Relaxed structures: Cmc21 SrBi2Ta2O9(110) on I-42d CuGaSe2(101)

1 cell of SrBi2Ta2O9(110) on 2 of CuGaSe2(101), with [001] along [010]; the film is strained by +1.4% and −2.4% in the plane and +0.3% along its normal. The learned potential PET-MAD placed the film on the substrate, for up to three pairs of terminations. DFT then relaxed up to 6 Å on each side of the interface, with the rest of the substrate held and the rest of the film rigid, and the same atoms of each slab alone.

The interface (16 Bi, 20 Cu, 20 Ga, 72 O, 40 Se, 8 Sr and 16 Ta atoms), relaxed in r2SCAN+rVV10:
192
Lattice="5.5943 0 0 0 12.3769 0 0 0 60.48" pbc="T T F"
Se 4.212 5.305 6.744
Se 1.415 11.493 6.744
Se 1.314 2.914 7.755
Se 4.111 9.103 7.755
Ga 2.404 0.838 7.933
Ga 5.201 7.027 7.933
Ga 2.785 4.657 8.529
Ga 5.582 10.845 8.529
Se 4.281 0.423 9.308
Se 1.484 6.612 9.308
Cu 0.112 2.336 9.749
Cu 2.91 8.524 9.749
Se 4.198 4.105 10.446
Se 1.401 10.294 10.446
Cu 5.562 5.978 11.061
Cu 2.765 12.167 11.061
Se 1.393 1.666 11.68
Se 4.191 7.855 11.68
Ga 2.797 3.527 12.321
Ga 0 9.715 12.321
Se 1.377 5.39 12.945
Se 4.174 11.579 12.945
Ga 0 1.065 13.568
Ga 2.797 7.253 13.568
Se 4.196 2.938 14.211
Se 1.399 9.126 14.211
Cu 0 4.791 14.816
Cu 2.797 10.98 14.816
Se 1.42 0.466 15.44
Se 4.217 6.654 15.44
Cu 2.797 2.329 16.063
Cu 0 8.518 16.063
Se 1.399 4.183 16.668
Se 4.196 10.371 16.668
Ga 2.797 6.055 17.311
Ga 0 12.244 17.311
Se 4.174 1.73 17.935
Se 1.377 7.919 17.935
Ga 0 3.593 18.558
Ga 2.797 9.782 18.558
Se 4.196 5.466 19.202
Se 1.399 11.655 19.202
Cu 2.797 1.131 19.806
Cu 0 7.32 19.806
Se 1.42 2.994 20.43
Se 4.217 9.183 20.43
Cu 2.797 4.858 21.054
Cu 0 11.046 21.054
Se 4.196 0.523 21.658
Se 1.399 6.711 21.658
Ga 0 2.396 22.301
Ga 2.797 8.584 22.301
Se 4.174 4.259 22.925
Se 1.377 10.447 22.925
Ga 0 6.122 23.549
Ga 2.797 12.31 23.549
Se 1.399 1.806 24.192
Se 4.196 7.995 24.192
Cu 2.797 3.66 24.796
Cu 0 9.848 24.796
Se 1.42 5.523 25.42
Se 4.217 11.711 25.42
Cu 0.016 1.185 26.056
Cu 2.827 7.354 26.058
Se 4.223 3.055 26.609
Se 1.407 9.211 26.624
Ga 5.583 4.932 27.29
Ga 2.788 11.079 27.272
Se 1.468 0.634 27.884
Se 4.124 6.757 27.981
Ga 0.036 8.588 28.514
Ga 2.923 2.52 28.567
Se 1.408 4.337 29.142
Se 4.245 10.523 29.15
Cu 5.331 0.288 29.401
Cu 2.743 6.279 29.902
Se 1.13 7.969 30.511
Se 4.042 1.828 30.559
Cu 3.009 9.308 30.693
Cu 0.406 2.966 30.872
O 3.454 5.557 31.628
Bi 1.765 12.313 31.79
O 1.734 3.255 32.235
O 3.712 9.29 32.541
Ta 2.193 4.918 32.828
Sr 4.88 7.109 32.951
O 1.244 10.563 32.966
O 0.475 0.808 33.237
O 3.13 0.34 33.332
O 2.034 7.102 33.347
Ta 2.18 9.011 33.572
O 0.446 5.066 33.906
O 3.25 4.593 34.307
Bi 4.878 11.7 34.297
Bi 2.009 1.665 34.759
O 0.442 8.823 34.79
O 3.165 9.046 35.185
O 5.176 2.697 35.362
Ta 4.943 4.525 35.425
O 4.625 6.644 35.562
O 0.765 0.191 35.826
O 3.604 0.345 35.914
Sr 2.13 6.56 35.882
Ta 4.884 8.542 36.288
O 0.717 4.752 36.786
O 3.547 4.519 36.938
O 4.779 10.256 37.061
Bi 2.35 11.197 37.162
Bi 5.143 1.306 37.321
O 1.832 2.256 37.342
O 0.683 7.899 37.491
O 3.487 7.856 37.659
Ta 2.077 3.931 38.118
O 0.799 12.188 38.533
Sr 4.908 5.944 38.579
O 3.59 12.16 38.643
O 1.99 5.894 38.815
Ta 2.077 7.964 39.015
O 1.971 9.822 39.095
O 0.535 3.64 39.375
Bi 5.126 10.688 39.501
O 3.333 3.604 39.565
O 0.535 7.706 40.291
Bi 2.329 0.621 40.356
O 3.331 7.671 40.481
O 4.771 1.491 40.766
Ta 4.876 3.35 40.841
O 4.785 5.418 41.044
O 0.796 11.529 41.216
Sr 2.112 5.368 41.275
O 3.597 11.499 41.331
Ta 4.873 7.382 41.738
O 0.692 3.458 42.198
O 3.489 3.422 42.337
O 4.772 9.077 42.509
Bi 2.326 10.026 42.54
Bi 5.126 0.112 42.733
O 1.967 1.058 42.767
O 0.691 6.708 42.935
O 3.487 6.679 43.075
Ta 2.077 2.753 43.534
O 0.799 11.011 43.949
Sr 4.908 4.766 43.995
O 3.59 10.982 44.058
O 1.99 4.716 44.231
Ta 2.077 6.786 44.431
O 1.971 8.644 44.511
O 0.535 2.463 44.791
Bi 5.126 9.51 44.917
O 3.333 2.426 44.98
O 0.535 6.528 45.707
Bi 2.329 11.82 45.771
O 3.331 6.494 45.897
O 4.771 0.313 46.181
Ta 4.876 2.172 46.256
O 4.785 4.24 46.459
O 0.796 10.351 46.632
Sr 2.112 4.19 46.691
O 3.597 10.321 46.746
Ta 4.873 6.204 47.153
O 0.692 2.28 47.614
O 3.489 2.244 47.753
O 4.772 7.899 47.924
Bi 2.326 8.848 47.956
Bi 5.173 11.406 48.092
O 1.883 12.258 48.07
O 0.723 5.505 48.367
O 3.525 5.44 48.569
Ta 2.096 1.52 48.987
O 0.847 9.848 49.268
Sr 4.897 3.469 49.48
O 3.6 9.913 49.453
O 2.007 3.434 49.829
Ta 2.088 5.583 49.855
O 2.047 7.415 49.893
O 0.434 1.112 50.066
O 3.344 0.855 50.222
Bi 5.073 8.507 50.289
O 0.462 5.318 51.05
Bi 2.284 10.89 51.065
O 3.176 5.31 51.582
Ta 4.986 0.925 51.716
O 0.356 9.865 51.795
O 4.377 2.638 51.979
O 3.189 9.233 52.048
Sr 1.857 3.196 52.45
Ta 4.875 5.709 52.457
O 4.029 11.811 52.502
O 0.923 0.949 52.711
O 5.008 7.449 53.029
Bi 4.642 9.782 53.386
O 5.526 4.62 53.712

The strained slab of Cmc21 SrBi2Ta2O9(110) alone (16 Bi, 72 O, 8 Sr and 16 Ta atoms), relaxed in r2SCAN+rVV10:
112
Lattice="5.5943 0 0 0 12.3769 0 0 0 35.84" pbc="T T F"
O 2.696 5.527 6.825
Bi 1.862 0.396 7.179
O 2.225 2.7 7.513
O 3.709 9.16 7.846
Ta 2.075 4.435 8.088
Sr 4.66 6.929 8.114
O 1.253 10.723 8.069
O 0.423 0.923 8.528
O 1.565 7.493 8.601
O 3.177 0.311 8.749
Ta 2.182 9.212 8.843
O 0.392 4.817 9.004
O 3.277 4.831 9.48
Bi 5.09 11.641 9.505
Bi 2.271 1.633 10.288
O 0.526 9.297 10.321
O 3.204 9.067 10.505
O 4.814 2.71 10.665
Ta 4.879 4.527 10.704
O 4.785 6.725 10.726
O 0.804 0.205 11.112
Sr 2.096 6.658 11.072
O 3.639 0.262 11.287
Ta 4.89 8.608 11.56
O 0.723 4.698 11.99
O 3.51 4.636 12.184
O 4.661 10.257 12.487
Bi 2.395 11.081 12.455
O 1.968 2.248 12.634
Bi 5.117 1.212 12.659
O 0.675 7.9 12.793
O 3.487 7.858 12.946
Ta 2.077 3.932 13.405
O 0.799 12.19 13.82
Sr 4.908 5.945 13.866
O 3.59 12.161 13.93
O 1.99 5.895 14.102
Ta 2.077 7.965 14.302
O 1.971 9.823 14.382
O 0.535 3.642 14.662
Bi 5.126 10.689 14.788
O 3.333 3.605 14.852
Bi 2.329 0.622 15.643
O 0.535 7.707 15.578
O 3.331 7.673 15.768
O 4.771 1.492 16.052
Ta 4.876 3.351 16.128
O 4.785 5.419 16.331
O 0.796 11.53 16.503
Sr 2.112 5.369 16.562
O 3.597 11.501 16.617
Ta 4.873 7.383 17.024
O 0.692 3.459 17.485
O 3.489 3.423 17.624
O 4.772 9.078 17.795
Bi 2.327 10.027 17.827
Bi 5.127 0.113 18.02
O 1.967 1.059 18.053
O 0.691 6.71 18.222
O 3.487 6.68 18.361
Ta 2.077 2.754 18.821
O 0.799 11.012 19.236
Sr 4.908 4.767 19.281
O 3.59 10.984 19.345
O 1.99 4.717 19.518
Ta 2.077 6.787 19.718
O 1.971 8.645 19.798
O 0.535 2.464 20.077
Bi 5.126 9.511 20.204
O 3.333 2.427 20.267
O 0.535 6.529 20.994
Bi 2.329 11.821 21.058
O 3.331 6.495 21.184
O 4.771 0.314 21.468
Ta 4.876 2.173 21.543
O 4.785 4.241 21.746
O 0.796 10.352 21.918
Sr 2.112 4.191 21.978
O 3.597 10.323 22.033
Ta 4.873 6.205 22.44
O 0.692 2.281 22.901
O 3.489 2.245 23.04
O 4.772 7.9 23.211
Bi 2.327 8.849 23.243
Bi 5.173 11.407 23.379
O 1.884 12.26 23.357
O 0.723 5.506 23.654
O 3.526 5.441 23.856
Ta 2.096 1.521 24.274
O 0.847 9.849 24.554
O 3.6 9.914 24.74
Sr 4.897 3.47 24.767
O 2.007 3.436 25.116
Ta 2.089 5.585 25.142
O 2.047 7.417 25.18
O 0.434 1.113 25.353
O 3.344 0.857 25.509
Bi 5.073 8.508 25.576
O 0.462 5.319 26.337
Bi 2.284 10.892 26.352
O 3.176 5.311 26.869
Ta 4.986 0.926 27.003
O 0.356 9.866 27.081
O 4.377 2.639 27.265
O 3.189 9.235 27.335
Sr 1.857 3.197 27.737
Ta 4.875 5.71 27.744
O 4.029 11.812 27.789
O 0.923 0.951 27.998
O 5.008 7.45 28.316
Bi 4.642 9.784 28.673
O 5.526 4.621 28.999

The interface (16 Bi, 20 Cu, 20 Ga, 72 O, 40 Se, 8 Sr and 16 Ta atoms), relaxed in r2SCAN+rVV10:
192
Lattice="5.5943 0 0 0 12.3769 0 0 0 60.48" pbc="T T F"
Se 3.815 1.667 6.626
Se 1.018 7.855 6.626
Cu 5.514 0.382 7.317
Cu 2.717 6.571 7.317
Cu 5.272 2.949 7.912
Cu 2.475 9.137 7.912
Se 4.3 5.226 8.209
Se 1.503 11.415 8.209
Ga 2.882 1.01 8.718
Ga 0.085 7.199 8.718
Se 1.42 2.841 9.463
Se 4.217 9.029 9.463
Ga 2.802 4.752 10.059
Ga 0.004 10.941 10.059
Se 4.192 0.419 10.698
Se 1.395 6.607 10.698
Cu 5.589 2.265 11.301
Cu 2.792 8.454 11.301
Se 4.217 4.126 11.925
Se 1.42 10.314 11.925
Cu 0 5.989 12.548
Cu 2.797 12.177 12.548
Se 1.399 1.654 13.153
Se 4.196 7.842 13.153
Ga 2.797 3.527 13.796
Ga 0 9.715 13.796
Se 1.377 5.39 14.42
Se 4.174 11.579 14.42
Ga 0 1.065 15.044
Ga 2.797 7.253 15.044
Se 4.196 2.938 15.687
Se 1.399 9.126 15.687
Cu 0 4.791 16.291
Cu 2.797 10.98 16.291
Se 1.42 0.466 16.915
Se 4.217 6.654 16.915
Cu 2.797 2.329 17.539
Cu 0 8.518 17.539
Se 1.399 4.183 18.143
Se 4.196 10.371 18.143
Ga 2.797 6.055 18.786
Ga 0 12.244 18.786
Se 4.174 1.73 19.41
Se 1.377 7.919 19.41
Ga 0 3.593 20.034
Ga 2.797 9.782 20.034
Se 4.196 5.466 20.677
Se 1.399 11.655 20.677
Cu 2.797 1.131 21.281
Cu 0 7.32 21.281
Se 1.42 2.994 21.905
Se 4.217 9.183 21.905
Cu 2.797 4.858 22.529
Cu 0 11.046 22.529
Se 4.196 0.523 23.133
Se 1.399 6.711 23.133
Ga 0 2.396 23.776
Ga 2.797 8.584 23.776
Se 4.174 4.259 24.4
Se 1.377 10.447 24.4
Ga 0 6.122 25.024
Ga 2.797 12.31 25.024
Se 1.412 1.801 25.659
Se 4.196 7.994 25.674
Cu 2.786 3.665 26.328
Cu 5.586 9.858 26.28
Se 1.409 5.556 26.896
Se 4.218 11.732 26.902
Cu 0.146 1.115 27.604
Cu 2.84 7.376 27.559
Se 4.387 3.067 28.001
Se 1.407 9.227 28.109
Ga 5.576 5.096 28.824
Ga 2.816 11.085 28.777
Ga 2.365 2.637 29.108
Se 4.073 6.802 29.52
Se 1.399 0.543 29.556
Ga 5.541 8.673 29.951
Se 1.524 4.318 30.486
Se 4.207 10.549 30.611
O 0.711 8.075 31.542
Bi 4.941 2.404 31.934
O 5.291 5.455 32.597
O 1.336 11.668 32.72
Ta 5.306 7.197 32.942
O 4.425 0.615 32.989
Sr 2.429 9.518 33.078
O 3.661 3.241 33.381
O 0.734 2.712 33.45
O 5.112 9.624 33.489
Ta 5.409 11.484 33.684
O 3.622 7.382 33.909
O 0.907 7.269 34.344
Bi 2.522 1.695 34.416
Bi 5.264 4.059 34.876
O 3.623 11.404 34.961
O 0.752 11.486 35.36
O 2.666 5.14 35.471
Ta 2.523 6.962 35.557
O 2.33 9.097 35.664
O 3.969 2.599 35.945
O 1.219 2.731 36.027
Sr 5.33 9.046 35.982
Ta 2.487 11.008 36.411
O 3.931 7.172 36.861
O 1.141 6.978 37.021
O 2.369 0.325 37.237
Bi 5.549 1.219 37.285
Bi 2.734 3.691 37.433
O 5.052 4.689 37.471
O 3.879 10.34 37.626
O 1.089 10.286 37.777
Ta 5.273 6.36 38.237
O 3.995 2.241 38.652
Sr 2.509 8.373 38.697
O 1.192 2.213 38.761
O 5.186 8.323 38.933
Ta 5.273 10.393 39.133
O 5.167 12.251 39.213
O 3.731 6.07 39.493
Bi 2.728 0.741 39.619
O 0.935 6.033 39.683
O 3.731 10.135 40.41
Bi 5.525 3.05 40.474
O 0.933 10.101 40.599
O 2.373 3.92 40.884
Ta 2.478 5.779 40.959
O 2.387 7.847 41.162
O 3.992 1.581 41.334
O 1.199 1.552 41.449
Sr 5.308 7.797 41.394
Ta 2.475 9.812 41.856
O 3.888 5.888 42.316
O 1.091 5.852 42.455
O 2.374 11.506 42.627
Bi 5.522 0.078 42.659
Bi 2.728 2.541 42.851
O 5.163 3.487 42.885
O 3.886 9.138 43.053
O 1.089 9.108 43.193
Ta 5.273 5.182 43.652
O 3.995 1.063 44.067
Sr 2.509 7.196 44.113
O 1.192 1.035 44.177
O 5.186 7.145 44.349
Ta 5.273 9.215 44.549
O 5.167 11.073 44.629
O 3.731 4.892 44.909
Bi 2.728 11.94 45.035
O 0.935 4.855 45.099
O 3.731 8.957 45.825
Bi 5.525 1.872 45.89
O 0.933 8.923 46.015
O 2.373 2.742 46.299
Ta 2.478 4.601 46.375
O 2.387 6.669 46.578
O 3.992 0.404 46.75
Sr 5.308 6.619 46.809
O 1.199 0.374 46.865
Ta 2.475 8.634 47.272
O 3.888 4.71 47.732
O 1.091 4.674 47.871
O 2.374 10.329 48.042
Bi 5.522 11.277 48.074
Bi 2.775 1.458 48.211
O 5.079 2.311 48.188
O 3.919 7.934 48.485
O 1.127 7.87 48.687
Ta 5.292 3.949 49.105
O 4.043 12.277 49.386
Sr 2.499 5.898 49.598
O 1.202 12.342 49.571
O 5.203 5.864 49.948
Ta 5.284 8.013 49.973
O 5.243 9.845 50.011
O 3.63 3.541 50.184
O 0.946 3.285 50.34
Bi 2.674 10.936 50.408
Bi 5.48 0.943 51.183
O 3.658 7.747 51.168
O 0.777 7.739 51.7
Ta 2.587 3.354 51.834
O 3.551 12.294 51.913
O 1.978 5.067 52.097
O 0.791 11.663 52.166
O 1.631 1.863 52.62
Sr 5.053 5.625 52.568
Ta 2.477 8.139 52.575
O 4.119 3.379 52.829
O 2.61 9.878 53.147
Bi 2.244 12.212 53.505
O 3.127 7.05 53.83

The interface (16 Bi, 20 Cu, 20 Ga, 72 O, 40 Se, 8 Sr and 16 Ta atoms), relaxed in r2SCAN+rVV10:
192
Lattice="5.5943 0 0 0 12.3769 0 0 0 60.48" pbc="T T F"
Se 3.815 1.667 6.671
Se 1.018 7.855 6.671
Cu 5.514 0.382 7.361
Cu 2.717 6.571 7.361
Cu 5.272 2.949 7.957
Cu 2.475 9.137 7.957
Se 4.3 5.226 8.254
Se 1.503 11.415 8.254
Ga 2.882 1.01 8.763
Ga 0.085 7.199 8.763
Se 1.42 2.841 9.507
Se 4.217 9.029 9.507
Ga 2.802 4.752 10.104
Ga 0.004 10.941 10.104
Se 4.192 0.419 10.742
Se 1.395 6.607 10.742
Cu 5.589 2.265 11.346
Cu 2.792 8.454 11.346
Se 4.217 4.126 11.969
Se 1.42 10.314 11.969
Cu 0 5.989 12.593
Cu 2.797 12.177 12.593
Se 1.399 1.654 13.198
Se 4.196 7.842 13.198
Ga 2.797 3.527 13.841
Ga 0 9.715 13.841
Se 1.377 5.39 14.464
Se 4.174 11.579 14.464
Ga 0 1.065 15.088
Ga 2.797 7.253 15.088
Se 4.196 2.938 15.731
Se 1.399 9.126 15.731
Cu 0 4.791 16.336
Cu 2.797 10.98 16.336
Se 1.42 0.466 16.96
Se 4.217 6.654 16.96
Cu 2.797 2.329 17.583
Cu 0 8.518 17.583
Se 1.399 4.183 18.188
Se 4.196 10.371 18.188
Ga 2.797 6.055 18.831
Ga 0 12.244 18.831
Se 4.174 1.73 19.455
Se 1.377 7.919 19.455
Ga 0 3.593 20.079
Ga 2.797 9.782 20.079
Se 4.196 5.466 20.722
Se 1.399 11.655 20.722
Cu 2.797 1.131 21.326
Cu 0 7.32 21.326
Se 1.42 2.994 21.95
Se 4.217 9.183 21.95
Cu 2.797 4.858 22.574
Cu 0 11.046 22.574
Se 4.196 0.523 23.178
Se 1.399 6.711 23.178
Ga 0 2.396 23.821
Ga 2.797 8.584 23.821
Se 4.174 4.259 24.445
Se 1.377 10.447 24.445
Ga 0 6.122 25.069
Ga 2.797 12.31 25.069
Se 1.357 1.761 25.736
Se 4.211 7.999 25.7
Cu 2.721 3.639 26.237
Cu 5.586 9.871 26.349
Se 1.414 5.515 26.937
Se 4.218 11.739 26.971
Cu 2.853 7.328 27.563
Cu 0.113 1.124 27.74
Se 4.193 3.007 28.012
Se 1.539 9.266 28.069
Ga 5.505 4.886 28.728
Ga 2.854 11.216 28.93
Ga 5.24 8.794 29.356
Se 4.14 6.711 29.471
Se 1.448 0.627 29.69
Ga 2.804 2.638 29.897
Se 1.145 4.214 30.647
Se 4.192 10.342 30.687
O 3.705 2.887 31.485
Bi 2.534 6.635 32.489
O 4.628 5.39 32.692
Ta 4.871 3.578 32.84
O 5.302 1.393 32.906
O 3.251 11.741 32.952
Sr 2.142 1.543 33.056
O 1.019 7.995 33.303
O 3.753 8.107 33.334
Ta 4.816 12.134 33.822
O 0.822 3.601 34.1
O 3.612 3.359 34.243
O 5.516 10.457 34.294
Bi 2.189 9.537 34.4
O 2.401 5.86 34.491
Bi 5.133 7.179 34.686
O 0.988 0.442 34.966
O 3.826 0.413 35.29
Ta 2.201 4.274 35.504
Sr 5.098 2.364 36.045
O 0.944 8.476 35.986
O 3.788 8.553 36.028
O 2.175 2.462 36.255
Ta 2.182 0.298 36.449
O 2.133 10.845 36.622
O 0.767 4.744 36.763
O 3.574 4.729 36.847
Bi 5.258 9.993 36.902
O 0.692 0.677 37.694
Bi 2.486 7.762 37.759
O 3.488 0.712 37.884
Ta 5.033 5.034 38.244
O 4.929 6.893 38.168
O 4.942 2.966 38.447
O 0.953 9.231 38.619
Sr 2.269 3.015 38.678
O 3.754 9.261 38.733
Ta 5.031 1.001 39.14
O 0.849 4.925 39.601
O 3.647 4.961 39.74
Bi 2.484 10.734 39.943
O 4.929 11.683 39.911
Bi 5.284 8.271 40.136
O 2.125 7.325 40.169
O 0.848 1.675 40.338
O 3.645 1.704 40.477
Ta 2.234 5.63 40.937
Sr 5.065 3.617 41.397
O 0.956 9.749 41.352
O 3.748 9.778 41.461
O 2.147 3.667 41.634
Ta 2.234 1.597 41.833
O 2.128 12.116 41.914
O 0.692 5.92 42.193
Bi 5.284 11.25 42.32
O 3.49 5.957 42.383
O 0.692 1.855 43.11
Bi 2.486 8.94 43.174
O 3.488 1.889 43.3
O 4.929 8.07 43.584
Ta 5.033 6.211 43.659
O 4.942 4.144 43.862
O 0.953 10.409 44.034
Sr 2.269 4.193 44.094
O 3.754 10.439 44.149
Ta 5.031 2.179 44.556
O 0.849 6.103 45.016
O 3.647 6.139 45.156
O 4.929 0.484 45.327
Bi 2.484 11.912 45.359
O 2.125 8.503 45.585
Bi 5.284 9.449 45.551
O 0.848 2.853 45.754
O 3.645 2.882 45.893
Ta 2.234 6.808 46.353
Sr 5.065 4.795 46.813
O 0.956 10.927 46.768
O 3.748 10.956 46.877
O 2.147 4.845 47.049
Ta 2.234 2.775 47.249
O 2.128 0.917 47.329
O 0.692 7.098 47.609
Bi 5.284 0.051 47.735
O 3.49 7.135 47.799
O 0.774 3.089 48.582
O 3.561 3.033 48.722
Bi 2.503 10.169 48.668
O 4.943 9.294 48.95
Ta 4.968 7.459 49.069
O 4.955 5.334 49.179
Sr 2.31 5.423 49.406
O 0.985 11.623 49.52
O 3.794 11.685 49.544
Ta 4.965 3.532 49.969
O 0.955 7.283 50.326
O 3.783 7.301 50.589
Bi 2.437 0.706 50.867
O 5.311 1.9 50.925
O 0.872 4.401 51.106
O 2.531 9.657 51.102
Bi 5.17 10.727 51.075
O 3.721 4.16 51.338
Ta 2.037 7.959 51.701
O 1.017 12.136 52.22
O 3.939 12.247 52.198
Sr 4.978 6.173 52.512
Ta 1.97 4.206 52.588
O 2.11 2.324 52.731
O 2.524 6.214 52.662
O 0.645 8.309 52.817
Bi 5.394 1.306 52.936
O 0.659 4.476 53.804

The strained slab of Cmc21 SrBi2Ta2O9(110) alone (16 Bi, 72 O, 8 Sr and 16 Ta atoms), relaxed in r2SCAN+rVV10:
112
Lattice="5.5943 0 0 0 12.3769 0 0 0 35.84" pbc="T T F"
O 3.477 3.3 6.865
Bi 2.568 6.5 7.731
O 4.902 5.463 7.938
O 3.425 11.833 7.898
O 5.342 1.546 7.996
Ta 4.786 3.59 8.079
Sr 2.197 1.615 8.165
O 3.782 8.036 8.445
O 1.107 7.914 8.477
Ta 4.858 12.194 8.955
O 0.935 3.622 9.319
O 5.463 10.511 9.479
O 3.683 3.39 9.559
Bi 2.287 9.464 9.599
O 2.517 5.884 9.737
Bi 5.18 7.099 9.804
O 1.004 0.506 10.092
O 3.793 0.457 10.372
Ta 2.183 4.258 10.704
O 0.974 8.476 11.134
O 3.776 8.556 11.157
Sr 5.121 2.355 11.258
O 2.19 2.457 11.478
Ta 2.189 0.321 11.605
O 2.135 10.863 11.728
O 0.767 4.746 11.945
Bi 5.286 9.979 12.043
O 3.571 4.719 12.083
O 0.699 0.661 12.87
Bi 2.493 7.746 12.934
O 3.496 0.695 13.059
O 4.936 6.876 13.344
Ta 5.04 5.017 13.419
O 4.95 2.949 13.622
O 0.96 9.214 13.794
Sr 2.276 2.999 13.854
O 3.762 9.244 13.909
Ta 5.038 0.984 14.316
O 0.857 4.908 14.776
O 3.654 4.944 14.915
Bi 2.491 10.718 15.119
O 4.937 11.666 15.087
O 2.132 7.309 15.345
Bi 5.291 8.255 15.311
O 0.855 1.658 15.513
O 3.652 1.688 15.653
Ta 2.242 5.614 16.112
O 0.964 9.733 16.527
Sr 5.072 3.6 16.573
O 3.755 9.761 16.637
O 2.155 3.651 16.809
Ta 2.242 1.581 17.009
O 2.135 12.1 17.089
O 0.699 5.904 17.369
Bi 5.291 11.233 17.495
O 3.498 5.941 17.559
O 0.699 1.839 18.285
Bi 2.493 8.924 18.35
O 3.496 1.873 18.475
Ta 5.04 6.195 18.835
O 4.936 8.054 18.76
O 4.95 4.127 19.038
O 0.96 10.392 19.21
Sr 2.276 4.177 19.269
O 3.762 10.422 19.325
Ta 5.038 2.162 19.732
O 0.857 6.086 20.192
O 3.654 6.122 20.331
O 4.937 0.467 20.503
Bi 2.491 11.896 20.534
Bi 5.291 9.432 20.727
O 2.132 8.487 20.761
O 0.855 2.836 20.929
O 3.652 2.866 21.069
Ta 2.242 6.791 21.528
O 0.964 10.911 21.943
Sr 5.072 4.778 21.988
O 3.755 10.939 22.052
O 2.155 4.828 22.225
Ta 2.242 2.759 22.425
O 2.135 0.9 22.505
O 0.699 7.082 22.785
Bi 5.291 0.034 22.911
O 3.498 7.118 22.974
O 0.781 3.072 23.757
Bi 2.511 10.153 23.844
O 3.568 3.016 23.897
O 4.951 9.278 24.125
Ta 4.976 7.443 24.244
O 4.963 5.317 24.355
Sr 2.317 5.406 24.581
O 0.992 11.607 24.695
O 3.801 11.669 24.72
Ta 4.972 3.515 25.145
O 0.962 7.266 25.501
O 3.79 7.284 25.765
Bi 2.444 0.689 26.042
O 5.318 1.883 26.1
O 0.879 4.384 26.282
O 2.539 9.64 26.278
Bi 5.177 10.71 26.251
O 3.728 4.143 26.514
Ta 2.044 7.943 26.876
O 1.024 12.119 27.396
O 3.947 12.23 27.373
Sr 4.985 6.156 27.688
Ta 1.978 4.19 27.763
O 2.531 6.197 27.838
O 2.118 2.307 27.907
O 0.653 8.292 27.993
Bi 5.402 1.289 28.112
O 0.666 4.459 28.98
